Relaxed structures from a DFT study of these cases:
- bis(cyclopentadienyl)dimethylhafnium adsorbed on a full inhibitor layer of butylphosphonic acid (bound by BuPO3H2 + OH* → PC4H10O3* + H2O; 3.4 per nm²) on amorphous SiO2 with 4.1 OH per nm²
- the reaction [C4H9O3P]H* + HfCp2Me2 → [C4H9O3P]Hf(C5H5)2Me* + CH4 (HfCp2Me2 = bis(cyclopentadienyl)dimethylhafnium) at a full inhibitor layer of butylphosphonic acid (bound by BuPO3H2 + OH* → PC4H10O3* + H2O; 3.4 per nm²) on amorphous SiO2 with 4.1 OH per nm²
- the reaction O-H* + HfCp2Me2 → O-Hf(C5H5)2Me* + CH4 (HfCp2Me2 = bis(cyclopentadienyl)dimethylhafnium) at a full inhibitor layer of butylphosphonic acid (bound by BuPO3H2 + OH* → PC4H10O3* + H2O; 3.4 per nm²) on amorphous SiO2 with 4.1 OH per nm²
- bis(cyclopentadienyl)dimethylhafnium adsorbed on a full inhibitor layer of butylphosphonic acid (bound by BuPO3H2 + OH* → PC4H10O3* + H2O; 3.4 per nm²), less one molecule per cell, on amorphous SiO2 with 4.1 OH per nm²
- the reaction [C4H9O3P]H* + HfCp2Me2 → [C4H9O3P]Hf(C5H5)2Me* + CH4 (HfCp2Me2 = bis(cyclopentadienyl)dimethylhafnium) at a full inhibitor layer of butylphosphonic acid (bound by BuPO3H2 + OH* → PC4H10O3* + H2O; 3.4 per nm²), less one molecule per cell, on amorphous SiO2 with 4.1 OH per nm²
- the reaction O-H* + HfCp2Me2 → O-Hf(C5H5)2Me* + CH4 (HfCp2Me2 = bis(cyclopentadienyl)dimethylhafnium) at a full inhibitor layer of butylphosphonic acid (bound by BuPO3H2 + OH* → PC4H10O3* + H2O; 3.4 per nm²), less one molecule per cell, on amorphous SiO2 with 4.1 OH per nm²

They can include metastable forms and reference structures, such as a clean host or a free molecule. Learned potentials proposed many of the starting structures, and made any amorphous part.

A slab (C28H64HfO68P4Si29), relaxed in r2SCAN+rVV10 with the first 34 atoms held:
194
Lattice="12.0481 0 0 -0.1842 12.0409 0 0 0 32.5" pbc="T T F"
H 6.495 8.504 6
H 1.397 2.37 6.221
H 5.891 4.253 6.189
H 11.44 11.547 6.236
O 0.269 11.591 6.618
O 0.771 2.226 6.933
O 8.161 3.645 7.092
H 10.633 4.226 7.212
Si 6.606 3.958 7.436
Si 6.571 8.685 7.449
Si 0.771 0.764 7.654
O 7.192 10.182 7.744
H 2.94 4.14 7.884
Si 9.444 3.98 8.027
O 5.941 2.668 8.148
O 7.549 7.546 8.092
O 5.076 8.57 8.086
O 2.237 0.405 8.21
O 6.488 5.182 8.481
O 9.145 0.083 8.704
O 11.695 0.874 8.784
O 9.067 5.368 8.81
O 3.884 10.753 8.875
O 9.703 2.679 8.951
Si 7.654 6.183 8.968
Si 7.948 10.878 9.001
Si 3.326 0.06 9.347
Si 10.2 1.178 9.301
Si 4.285 9.267 9.312
O 8.806 9.659 9.647
O 2.968 8.441 9.835
O 6.863 11.426 10.101
O 5.329 9.28 10.562
O 2.308 11.819 10.685
Si 2.992 4.296 9.331
O 2.973 5.89 9.476
O 4.466 1.168 9.662
Si 5.349 2.525 9.654
O 4.365 3.752 9.984
O 1.789 3.58 10.153
O 7.32 6.467 10.517
Si 2.859 7.028 10.585
O 6.538 2.67 10.748
O 10.337 1.103 10.907
Si 9.213 9.489 11.213
O 1.424 6.822 11.324
O 10.704 10.013 11.484
O 11.733 3.275 11.575
O 4.157 7.02 11.572
Si 1.303 3.302 11.676
O 9.035 7.976 11.731
Si 7.107 11.485 11.714
O 9.035 3.179 11.78
Si 10.446 2.369 11.927
Si 4.992 8.39 11.919
O 7.891 0.895 12.034
Si 7.579 2.473 11.965
Si 7.694 7.09 11.952
Si 2.017 0.281 12.143
O 8.217 10.396 12.09
O 1.972 1.916 12.224
O 0.33 11.817 12.371
O 6.442 7.979 12.503
O 1.715 4.571 12.64
Si 1.18 6.107 12.76
O 3.967 9.226 12.849
Si 11.425 10.604 12.801
O 5.894 11.248 12.76
O 8.025 5.929 13.009
O 11.708 6.123 13.344
O 0.254 9.355 13.347
O 2.758 11.592 13.264
O 10.737 1.81 13.41
O 6.987 2.86 13.429
O 1.937 7.139 13.79
O 10.363 11.243 13.877
Si 3.377 10.251 13.953
Si 10.173 0.702 14.418
Si 1.139 8.465 14.371
Si 5.941 11.343 14.412
Si 8.511 5.653 14.519
O 9.106 4.166 14.639
O 8.618 1.039 14.671
Si 7.273 1.948 14.749
O 6.082 0.858 14.835
H 4.127 6.411 14.78
O 5.011 6.799 14.826
Si 11.286 6.476 14.889
O 2.29 9.466 14.894
O 4.574 10.665 14.932
O 9.693 6.709 14.957
O 7.185 10.513 15.017
O 0.041 7.82 15.39
O 7.246 5.905 15.513
H 9.391 4.03 15.59
H 7.764 10.931 15.666
H 1.373 11.797 15.742
O 11.819 5.254 15.837
O 10.888 0.882 15.869
O 7.246 2.836 16.116
P 5.86 6.341 16.093
H 3.635 1.024 16.315
H 6.613 8.559 16.269
H 11.305 10.324 16.601
C 1.688 0.163 16.752
H 1.181 1.131 16.755
O 5.178 5.283 16.872
C 6.235 7.83 16.996
C 3.161 0.379 17.055
O 9.82 4.349 17.1
H 4.21 8.59 17.128
H 3.522 11.475 17.065
P 11.267 4.659 17.213
P 10.567 0.326 17.323
H 5.106 3.725 17.331
O 8.932 11.777 17.29
H 8.285 0.32 17.54
O 0.125 3.424 17.474
C 11.431 10.932 17.505
P 6.75 2.397 17.571
O 5.236 2.771 17.612
H 7.066 7.581 17.667
H 5.601 10.492 17.747
O 6.98 0.936 17.788
H 11.649 2.622 17.824
H 1.625 6.159 17.751
C 5.063 8.403 17.792
H 1.414 10.322 17.784
C 0.856 11.266 17.764
H 3.292 0.854 18.029
H 11.104 6.822 18.062
O 10.806 1.41 18.313
H 11.016 10.355 18.336
H 7.61 4.449 18.378
C 11.619 5.926 18.426
H 4.734 7.665 18.53
C 5.451 9.703 18.491
H 8.655 3.091 18.742
C 7.612 3.418 18.743
C 1.059 6.203 18.689
H 0.949 11.703 18.764
H 8.868 9.352 18.941
H 6.421 9.563 18.98
H 3.739 5.458 19.058
H 1.161 7.232 19.054
H 3.433 10.243 19.078
H 1.574 4.224 19.362
H 11.104 5.644 19.351
C 4.425 10.148 19.523
C 1.679 5.254 19.711
H 7.505 11.452 19.718
C 9.134 8.829 19.85
H 11.365 8.815 19.807
H 4.686 11.118 19.95
C 3.147 5.562 19.972
C 7.002 3.319 20.144
H 5.986 3.725 20.134
H 3.275 6.585 20.339
C 10.445 8.538 20.297
H 4.349 9.422 20.34
H 9.722 0.994 20.435
H 6.923 2.269 20.446
H 1.111 5.328 20.646
H 11.625 11.476 20.556
H 3.565 4.886 20.72
C 7.797 11.683 20.73
H 7.958 5.116 20.845
C 8.226 8.31 20.812
H 7.149 8.363 20.764
C 9.037 0.501 21.11
H 8.86 3.644 21.167
C 7.85 4.072 21.163
C 10.349 7.859 21.529
C 11.489 11.05 21.556
H 0.227 10.301 21.702
C 8.98 7.713 21.846
Hf 9.44 10.215 21.899
C 7.164 11.216 21.911
H 6.313 10.554 21.956
H 11.179 7.544 22.144
H 11.67 11.869 22.261
C 9.055 0.566 22.523
C 7.262 4.009 22.565
H 6.264 4.456 22.592
H 8.582 7.252 22.737
H 7.171 2.973 22.9
C 7.825 11.799 23.018
H 9.768 1.114 23.121
H 7.886 4.54 23.287
C 9.71 9.724 24.066
H 7.588 11.633 24.057
H 10.515 8.994 24.203
H 8.818 9.303 24.544
H 9.976 10.623 24.633

A slab (C16H48O68P4Si29), relaxed in r2SCAN+rVV10 with the first 34 atoms held:
165
Lattice="12.0481 0 0 -0.1842 12.0409 0 0 0 30" pbc="T T F"
H 6.495 8.504 6
H 1.397 2.37 6.221
H 5.891 4.253 6.189
H 11.44 11.547 6.236
O 0.269 11.591 6.618
O 0.771 2.226 6.933
O 8.161 3.645 7.092
H 10.633 4.226 7.212
Si 6.606 3.958 7.436
Si 6.571 8.685 7.449
Si 0.771 0.764 7.654
O 7.192 10.182 7.744
H 2.94 4.14 7.884
Si 9.444 3.98 8.027
O 5.941 2.668 8.148
O 7.549 7.546 8.092
O 5.076 8.57 8.086
O 2.237 0.405 8.21
O 6.488 5.182 8.481
O 9.145 0.083 8.704
O 11.695 0.874 8.784
O 9.067 5.368 8.81
O 3.884 10.753 8.875
O 9.703 2.679 8.951
Si 7.654 6.183 8.968
Si 7.948 10.878 9.001
Si 3.326 0.06 9.346
Si 10.2 1.178 9.301
Si 4.285 9.267 9.312
O 8.806 9.659 9.647
O 2.968 8.441 9.835
O 6.863 11.426 10.101
O 5.329 9.28 10.562
O 2.308 11.819 10.685
Si 2.992 4.296 9.332
O 2.974 5.89 9.478
O 4.467 1.168 9.663
Si 5.349 2.526 9.654
O 4.363 3.751 9.984
O 1.788 3.584 10.157
O 7.318 6.467 10.516
Si 2.86 7.028 10.587
O 6.54 2.675 10.747
O 10.335 1.102 10.907
Si 9.216 9.489 11.211
O 1.427 6.821 11.329
O 10.709 10.008 11.474
O 11.734 3.269 11.581
O 4.157 7.022 11.575
Si 1.303 3.302 11.68
O 9.032 7.977 11.73
Si 7.109 11.484 11.713
O 9.039 3.177 11.791
Si 10.449 2.362 11.934
Si 4.992 8.393 11.921
O 7.885 0.897 12.033
Si 7.579 2.476 11.966
Si 7.692 7.091 11.95
Si 2.018 0.283 12.143
O 8.225 10.401 12.087
O 1.977 1.918 12.225
O 0.33 11.821 12.364
O 6.442 7.98 12.504
O 1.71 4.571 12.646
Si 1.18 6.108 12.765
O 3.966 9.23 12.848
Si 11.429 10.603 12.789
O 5.898 11.24 12.761
O 8.025 5.926 13.003
O 11.706 6.128 13.346
O 0.269 9.357 13.328
O 2.756 11.596 13.267
O 10.742 1.8 13.416
O 6.986 2.864 13.429
O 1.939 7.138 13.796
O 10.362 11.233 13.862
Si 3.377 10.255 13.953
Si 10.169 0.685 14.417
Si 1.141 8.472 14.365
Si 5.943 11.339 14.412
Si 8.497 5.685 14.523
O 8.617 1.042 14.659
Si 7.271 1.943 14.743
O 9.084 4.196 14.688
O 6.08 0.856 14.832
H 4.09 6.482 14.78
O 4.985 6.845 14.816
Si 11.275 6.5 14.883
O 9.683 6.743 14.939
O 2.292 9.469 14.894
O 4.575 10.666 14.933
O 7.195 10.519 15.013
O 0.034 7.841 15.382
O 7.223 5.964 15.496
H 9.346 4.086 15.643
H 7.738 10.919 15.705
O 11.797 5.286 15.848
O 10.869 0.831 15.877
H 1.281 11.721 15.852
O 7.24 2.821 16.118
P 5.834 6.381 16.08
H 6.559 8.604 16.281
H 3.598 0.901 16.366
H 11.237 10.31 16.749
C 1.623 0.125 16.842
H 1.158 1.113 16.807
O 5.158 5.309 16.845
C 6.205 7.859 17.002
C 3.109 0.283 17.119
H 3.428 11.356 17.13
O 9.78 4.536 17.181
P 11.25 4.731 17.243
H 4.184 8.612 17.197
P 10.479 0.341 17.34
H 5.063 3.733 17.272
O 8.848 11.797 17.267
O 0.027 3.439 17.478
H 8.199 0.323 17.56
P 6.698 2.405 17.56
O 5.183 2.781 17.555
H 7.055 7.609 17.646
C 11.339 10.958 17.626
H 1.738 6.073 17.711
O 6.916 0.952 17.828
H 11.515 2.647 17.816
C 5.05 8.407 17.838
H 5.592 10.493 17.846
C 0.76 11.301 17.899
H 1.309 10.358 17.993
H 3.276 0.761 18.086
H 11.285 6.901 18.099
O 10.675 1.466 18.293
H 7.493 4.485 18.342
C 11.741 5.967 18.444
H 10.903 10.418 18.471
H 4.735 7.646 18.56
C 5.454 9.684 18.57
H 8.589 3.17 18.711
C 7.535 3.46 18.719
C 1.203 6.136 18.666
H 0.834 11.803 18.869
H 3.855 5.308 19.026
H 1.382 7.147 19.045
H 6.431 9.534 19.043
H 3.444 10.216 19.194
H 1.653 4.116 19.259
H 11.238 5.707 19.382
C 4.441 10.099 19.626
C 1.786 5.127 19.651
C 3.259 5.382 19.939
C 6.942 3.358 20.124
H 5.895 3.676 20.107
H 4.714 11.053 20.08
H 3.41 6.381 20.357
H 4.374 9.349 20.418
H 6.948 2.315 20.456
H 1.212 5.178 20.584
H 3.649 4.659 20.657
H 7.741 5.249 20.752
H 8.763 3.877 21.132
C 7.722 4.215 21.114
C 7.136 4.173 22.518
H 6.115 4.562 22.529
H 7.103 3.15 22.899
H 7.727 4.769 23.215

A slab (C16H48O68P4Si29), relaxed in r2SCAN+rVV10 with the first 34 atoms held:
165
Lattice="12.0481 0 0 -0.1842 12.0409 0 0 0 30" pbc="T T F"
H 6.495 8.504 6
H 1.397 2.37 6.221
H 5.891 4.253 6.189
H 11.44 11.547 6.236
O 0.269 11.591 6.618
O 0.771 2.226 6.933
O 8.161 3.645 7.092
H 10.633 4.226 7.212
Si 6.606 3.958 7.436
Si 6.571 8.685 7.449
Si 0.771 0.764 7.654
O 7.192 10.182 7.744
H 2.94 4.14 7.884
Si 9.444 3.98 8.027
O 5.941 2.668 8.148
O 7.549 7.546 8.092
O 5.076 8.57 8.086
O 2.237 0.405 8.21
O 6.488 5.182 8.481
O 9.145 0.083 8.704
O 11.695 0.874 8.784
O 9.067 5.368 8.81
O 3.884 10.753 8.875
O 9.703 2.679 8.951
Si 7.654 6.183 8.968
Si 7.948 10.878 9.001
Si 3.326 0.06 9.346
Si 10.2 1.178 9.301
Si 4.285 9.267 9.312
O 8.806 9.659 9.647
O 2.968 8.441 9.835
O 6.863 11.426 10.101
O 5.329 9.28 10.562
O 2.308 11.819 10.685
Si 2.996 4.294 9.332
O 2.99 5.889 9.473
O 4.471 1.165 9.662
Si 5.355 2.522 9.66
O 4.366 3.746 9.986
O 1.788 3.592 10.16
O 7.322 6.465 10.517
Si 2.865 7.025 10.581
O 6.537 2.662 10.769
O 10.339 1.1 10.906
Si 9.196 9.49 11.218
O 1.43 6.817 11.314
O 10.68 10.027 11.485
O 11.734 3.261 11.591
O 4.157 7.022 11.575
Si 1.303 3.304 11.683
O 9.024 7.979 11.744
Si 7.091 11.499 11.704
O 9.042 3.171 11.802
Si 10.45 2.351 11.944
Si 4.991 8.392 11.921
O 7.916 0.887 12.027
Si 7.586 2.464 11.985
Si 7.687 7.08 11.957
Si 2.015 0.286 12.141
O 8.182 10.385 12.107
O 1.983 1.92 12.224
O 0.32 11.834 12.36
O 6.441 7.979 12.503
O 1.704 4.574 12.648
O 5.847 11.308 12.716
Si 1.176 6.112 12.753
Si 11.433 10.607 12.788
O 3.975 9.233 12.854
O 8.014 5.918 13.013
O 11.696 6.154 13.311
O 0.292 9.363 13.289
O 2.747 11.593 13.263
O 10.743 1.777 13.422
O 7.009 2.819 13.461
O 1.935 7.14 13.786
O 10.368 11.211 13.886
Si 3.371 10.257 13.954
Si 1.142 8.477 14.347
H 7.962 10.373 14.421
Si 5.926 11.32 14.373
Si 10.195 0.674 14.451
Si 8.511 5.668 14.528
O 8.634 0.978 14.676
O 9.123 4.19 14.673
Si 7.301 1.897 14.78
H 4.125 6.434 14.77
O 5.024 6.786 14.796
O 6.11 0.812 14.865
Si 11.279 6.516 14.856
O 9.686 6.744 14.927
O 2.287 9.471 14.891
O 7.134 10.393 14.91
O 4.563 10.677 14.937
O 0.016 7.871 15.352
O 7.255 5.935 15.526
H 9.412 4.079 15.622
O 11.854 5.315 15.798
H 1.45 11.788 15.763
O 10.914 0.847 15.891
H 3.602 1.26 16.125
O 7.301 2.791 16.139
P 5.851 6.342 16.085
H 6.662 8.534 16.324
H 1.164 1.219 16.58
C 1.743 0.302 16.703
O 5.171 5.264 16.836
H 11.482 10.38 16.8
C 3.192 0.674 16.948
H 4.181 8.62 16.878
C 6.181 7.826 17.008
O 9.875 4.515 17.143
H 3.64 11.835 17.071
P 11.341 4.744 17.202
P 10.638 0.379 17.395
O 0.158 3.482 17.426
H 5.185 3.726 17.35
O 9.049 11.773 17.449
H 8.372 0.271 17.632
P 6.824 2.378 17.613
C 4.942 8.456 17.648
H 5.61 10.505 17.572
O 5.32 2.787 17.671
H 1.811 6.087 17.676
C 11.586 11.059 17.653
H 11.666 2.674 17.793
H 6.923 7.551 17.764
C 0.989 11.509 17.845
O 7.037 0.926 17.861
H 3.284 1.279 17.851
H 11.349 6.927 18.042
H 1.61 10.616 17.978
O 10.868 1.544 18.294
C 5.258 9.791 18.322
H 7.656 4.452 18.379
C 11.808 5.998 18.396
H 4.516 7.757 18.376
H 11.224 10.521 18.533
C 1.269 6.173 18.625
H 8.767 3.135 18.691
C 7.715 3.422 18.742
H 4.325 10.204 18.72
H 1.246 0.042 18.774
H 3.913 5.339 19.003
H 1.447 7.192 18.982
H 7.268 9.407 19.066
H 1.698 4.166 19.268
H 11.303 5.742 19.333
C 6.285 9.699 19.442
C 1.843 5.184 19.635
C 3.319 5.428 19.915
H 6.407 10.669 19.925
C 7.175 3.303 20.167
H 6.124 3.607 20.195
H 5.983 8.973 20.202
H 3.482 6.429 20.326
H 7.207 2.257 20.488
H 3.705 4.706 20.638
H 1.272 5.265 20.567
H 7.966 5.198 20.796
H 9.027 3.839 21.111
C 7.98 4.158 21.139
C 7.448 4.076 22.562
H 6.411 4.416 22.611
H 7.475 3.048 22.93
H 8.033 4.69 23.247

A slab (C16H48O68P4Si29), relaxed in r2SCAN+rVV10 with the first 34 atoms held:
165
Lattice="12.0481 0 0 -0.1842 12.0409 0 0 0 30" pbc="T T F"
H 6.495 8.504 6
H 1.397 2.37 6.221
H 5.891 4.253 6.189
H 11.44 11.547 6.236
O 0.269 11.591 6.618
O 0.771 2.226 6.933
O 8.161 3.645 7.092
H 10.633 4.226 7.212
Si 6.606 3.958 7.436
Si 6.571 8.685 7.449
Si 0.771 0.764 7.654
O 7.192 10.182 7.744
H 2.94 4.14 7.884
Si 9.444 3.98 8.027
O 5.941 2.668 8.148
O 7.549 7.546 8.092
O 5.076 8.57 8.086
O 2.237 0.405 8.21
O 6.488 5.182 8.481
O 9.145 0.083 8.704
O 11.695 0.874 8.784
O 9.067 5.368 8.81
O 3.884 10.753 8.875
O 9.703 2.679 8.951
Si 7.654 6.183 8.968
Si 7.948 10.878 9.001
Si 3.326 0.06 9.346
Si 10.2 1.178 9.301
Si 4.285 9.267 9.312
O 8.806 9.659 9.647
O 2.968 8.441 9.835
O 6.863 11.426 10.101
O 5.329 9.28 10.562
O 2.308 11.819 10.685
Si 3.009 4.296 9.331
O 3.007 5.891 9.474
O 4.47 1.164 9.66
Si 5.36 2.516 9.663
O 4.377 3.745 9.988
O 1.798 3.596 10.155
O 7.319 6.461 10.518
Si 2.859 7.026 10.58
O 6.534 2.63 10.785
O 10.347 1.101 10.902
Si 9.193 9.48 11.216
O 1.415 6.812 11.294
O 10.675 10.023 11.478
O 11.726 3.285 11.556
O 4.143 7.033 11.586
Si 1.294 3.313 11.671
O 9.027 7.968 11.738
Si 7.095 11.491 11.709
O 9.036 3.17 11.781
Si 10.452 2.365 11.923
Si 4.991 8.396 11.925
O 7.948 0.866 12.038
Si 7.596 2.439 11.993
Si 7.686 7.077 11.958
Si 2.007 0.291 12.135
O 8.171 10.362 12.108
O 1.961 1.924 12.215
O 0.32 11.82 12.348
O 6.442 7.982 12.499
O 1.693 4.581 12.641
Si 1.155 6.119 12.738
O 5.855 11.321 12.733
Si 11.43 10.598 12.78
O 3.997 9.244 12.877
O 8.014 5.924 13.021
O 11.678 6.16 13.306
O 0.268 9.345 13.292
O 2.74 11.604 13.259
O 10.766 1.799 13.394
O 7.045 2.772 13.482
O 1.926 7.146 13.762
O 10.38 11.216 13.878
Si 3.366 10.275 13.958
H 4.188 5.929 14.335
Si 1.134 8.471 14.345
O 5.094 6.253 14.419
H 7.942 10.293 14.445
Si 5.938 11.301 14.392
Si 10.286 0.692 14.451
Si 8.517 5.638 14.525
O 9.151 4.172 14.608
O 8.737 0.983 14.759
Si 7.378 1.874 14.81
O 6.207 0.773 14.926
Si 11.277 6.492 14.864
O 2.269 9.485 14.878
O 7.1 10.31 14.911
O 9.684 6.709 14.973
O 4.54 10.725 14.951
O 0.027 7.84 15.36
H 9.518 3.944 15.52
O 7.268 5.913 15.548
O 11.17 0.879 15.796
O 11.849 5.269 15.77
P 5.726 5.976 15.856
O 7.361 2.807 16.132
H 5.867 8.318 16.209
H 3.416 7.569 16.397
H 11.345 10.221 16.422
O 5.155 4.785 16.512
C 5.529 7.469 16.813
H 0.811 11.056 16.776
O 10.122 3.826 16.943
P 11.452 4.478 17.096
C 11.868 10.817 17.176
P 11.158 0.323 17.294
H 5.088 3.231 17.282
O 0.59 3.519 17.327
C 4.076 7.64 17.269
H 4.025 9.791 17.291
O 9.53 11.925 17.632
O 5.451 2.415 17.705
P 7.017 2.485 17.655
H 0.28 2.587 17.675
H 6.205 7.391 17.67
H 8.936 0.52 17.835
H 7.617 4.768 17.837
H 3.812 6.805 17.927
C 3.815 8.966 17.978
O 7.629 1.219 18.123
O 11.79 1.335 18.18
H 10.664 6.431 18.173
H 0.367 9.043 18.227
H 2.746 9.019 18.207
H 0.369 6.272 18.31
C 11.473 5.721 18.387
C 7.556 3.944 18.55
C -0.053 10.024 18.48
H 8.579 3.732 18.863
H 10.999 9.832 18.891
H 5.688 9.223 19.058
H 1.779 10.98 19.076
C 4.618 9.145 19.26
H 5.654 4.521 19.388
C 0.826 10.69 19.534
C 6.672 4.321 19.737
H 7.286 6.381 19.741
H 10.416 4.49 19.812
C 11.31 5.121 19.784
H 4.324 10.059 19.779
H 4.463 8.307 19.945
H 0.361 11.621 19.866
H 0.108 4.46 19.992
H 6.602 3.484 20.439
H 1.596 8.86 20.411
C 7.211 5.553 20.457
H 10.356 6.843 20.644
C 1.082 9.775 20.722
H 8.233 5.355 20.798
H 0.05 6.831 20.82
C 11.21 6.192 20.863
H 0.145 9.48 21.201
H 5.32 6.173 21.314
H 1.702 10.262 21.476
C 6.344 5.969 21.637
H 6.728 6.869 22.119
H 10.176 4.969 22.326
C 11.066 5.599 22.257
H 6.3 5.178 22.388
H 11.928 4.976 22.507
H 10.984 6.377 23.017

A slab (C28H64HfO68P4Si29), relaxed in r2SCAN+rVV10 with the first 34 atoms held:
194
Lattice="12.0481 0 0 -0.1842 12.0409 0 0 0 32.5" pbc="T T F"
H 6.495 8.504 6
H 1.397 2.37 6.221
H 5.891 4.253 6.189
H 11.44 11.547 6.236
O 0.269 11.591 6.618
O 0.771 2.226 6.933
O 8.161 3.645 7.092
H 10.633 4.226 7.212
Si 6.606 3.958 7.436
Si 6.571 8.685 7.449
Si 0.771 0.764 7.654
O 7.192 10.182 7.744
H 2.94 4.14 7.884
Si 9.444 3.98 8.027
O 5.941 2.668 8.148
O 7.549 7.546 8.092
O 5.076 8.57 8.086
O 2.237 0.405 8.21
O 6.488 5.182 8.481
O 9.145 0.083 8.704
O 11.695 0.874 8.784
O 9.067 5.368 8.81
O 3.884 10.753 8.875
O 9.703 2.679 8.951
Si 7.654 6.183 8.968
Si 7.948 10.878 9.001
Si 3.326 0.06 9.347
Si 10.2 1.178 9.301
Si 4.285 9.267 9.312
O 8.806 9.659 9.647
O 2.968 8.441 9.835
O 6.863 11.426 10.101
O 5.329 9.28 10.562
O 2.308 11.819 10.685
Si 3.01 4.316 9.327
O 3.057 5.908 9.488
O 4.473 1.16 9.663
Si 5.352 2.519 9.655
O 4.359 3.735 9.988
O 1.778 3.656 10.142
O 7.299 6.473 10.511
Si 2.859 7.037 10.594
O 6.53 2.681 10.76
O 10.325 1.087 10.902
Si 9.242 9.458 11.187
O 1.399 6.814 11.268
O 10.753 9.947 11.377
O 11.715 3.291 11.514
O 4.118 7.068 11.64
O 9.051 3.186 11.703
Si 1.276 3.349 11.652
O 9.032 7.954 11.73
Si 7.135 11.455 11.758
Si 10.45 2.371 11.894
Si 7.608 2.479 11.942
Si 7.673 7.093 11.945
Si 4.985 8.44 11.945
O 7.868 0.894 12.033
Si 1.966 0.337 12.097
O 8.296 10.4 12.07
O 1.96 1.967 12.179
O 0.264 11.896 12.225
O 6.442 8.008 12.497
O 1.636 4.609 12.646
Si 1.1 6.146 12.717
Si 11.448 10.623 12.663
O 3.988 9.317 12.865
O 7.958 5.907 12.994
O 6.093 11.138 12.977
O 0.351 9.432 13.204
O 2.633 11.636 13.246
O 11.606 6.211 13.251
O 10.74 1.838 13.383
O 7.158 2.899 13.44
O 1.873 7.167 13.737
O 10.365 11.223 13.718
H 4.402 6.01 13.771
Si 3.316 10.337 13.933
Si 1.12 8.519 14.292
Si 10.281 0.651 14.368
O 4.979 6.472 14.394
Si 8.447 5.666 14.509
Si 5.924 11.392 14.631
O 8.738 0.962 14.711
Si 7.42 1.924 14.716
O 9.188 4.248 14.651
O 6.13 0.971 14.782
Si 11.168 6.61 14.78
O 9.567 6.804 14.907
O 2.266 9.493 14.873
O 4.414 10.893 14.928
O -0.056 7.939 15.257
O 5.178 4.131 15.361
P 5.575 5.55 15.536
O 7.135 5.832 15.496
H 9.532 4.036 15.552
O 11.216 0.667 15.689
O 11.702 5.415 15.75
H 9.356 9.284 15.752
O 6.797 10.75 15.804
H 10.908 10.125 15.948
O 7.519 2.777 16.118
H 2.935 6.272 16.412
C 9.989 9.835 16.442
O 0.947 2.201 16.578
H 5.154 3.143 16.569
H 7.196 8.223 16.822
H 9.461 10.732 16.766
H 0.745 11.048 16.81
H 4.04 0.082 16.978
P 12.015 1.138 16.961
H 5.173 7.325 17.048
H 3.876 9.438 16.988
O 10.234 3.934 17.128
C 4.993 6.247 17.067
P 11.381 4.909 17.217
H 0.873 3.396 17.279
H 3.371 4.838 17.317
C 3.508 5.922 17.278
H 10.225 9.215 17.303
O 5.362 2.54 17.363
P 6.896 2.275 17.474
C 0.601 11.741 17.644
O 7.236 0.834 17.69
H 10.563 2.499 17.728
O 0.64 4.316 17.768
H 10.021 6.717 17.806
C 7.296 8.642 17.829
C 4.162 10.072 17.814
C 4.141 11.491 17.805
H 1.784 0.05 17.917
H 5.613 5.839 17.872
Hf 6.512 10.777 17.862
O 10.931 1.597 17.991
H 11.725 7.119 18.002
H 8.366 8.645 18.055
C 10.978 6.341 18.192
H 7.625 4.354 18.259
C 2.938 6.549 18.549
H 3.006 7.638 18.486
H 6.839 7.945 18.536
H 1.876 6.301 18.59
C 7.552 3.364 18.723
H 10.922 10.977 18.727
H 8.578 3.054 18.934
H 0.333 10.02 18.886
H 8.862 10.798 18.851
C -0.045 11.048 18.851
C 4.649 9.655 19.077
C 4.601 11.934 19.064
H 4.909 0.923 19.361
H 4.811 8.64 19.399
C 8.108 10.938 19.631
C 10.864 6.047 19.69
H 5.692 3.73 19.753
C 3.602 6.052 19.826
C 4.928 10.809 19.845
H 3.507 4.966 19.91
H 10.258 5.148 19.85
H 4.667 6.297 19.864
H 8.501 1.104 19.954
C 6.713 3.424 20.001
H 9.222 7.367 20.012
H 0.079 0.724 20.143
H 11.857 5.829 20.095
H 10.775 8.144 20.175
C 0.26 11.734 20.177
H 1.348 11.786 20.309
C 8.266 0.139 20.373
C 10.228 7.225 20.416
H 7.847 8.84 20.415
H 6.647 2.428 20.451
H 7.412 5.387 20.536
C 7.879 9.898 20.618
H 3.139 6.497 20.709
H 5.37 10.825 20.829
C 7.312 4.4 21.007
H 10.581 10.948 21.233
H 8.328 4.075 21.256
C 11.667 11.001 21.348
H 0.001 9.978 21.423
C 7.763 11.91 21.684
C 7.636 10.493 21.835
C 10.162 7.049 21.924
H 5.466 4.853 22.049
H 9.592 6.155 22.192
C 6.479 4.512 22.276
H -0.17 11.501 22.294
H 11.162 6.945 22.353
H 9.684 7.911 22.391
H 7.817 0.599 22.473
H 7.362 9.979 22.747
H 6.4 3.545 22.776
H 6.919 5.22 22.98
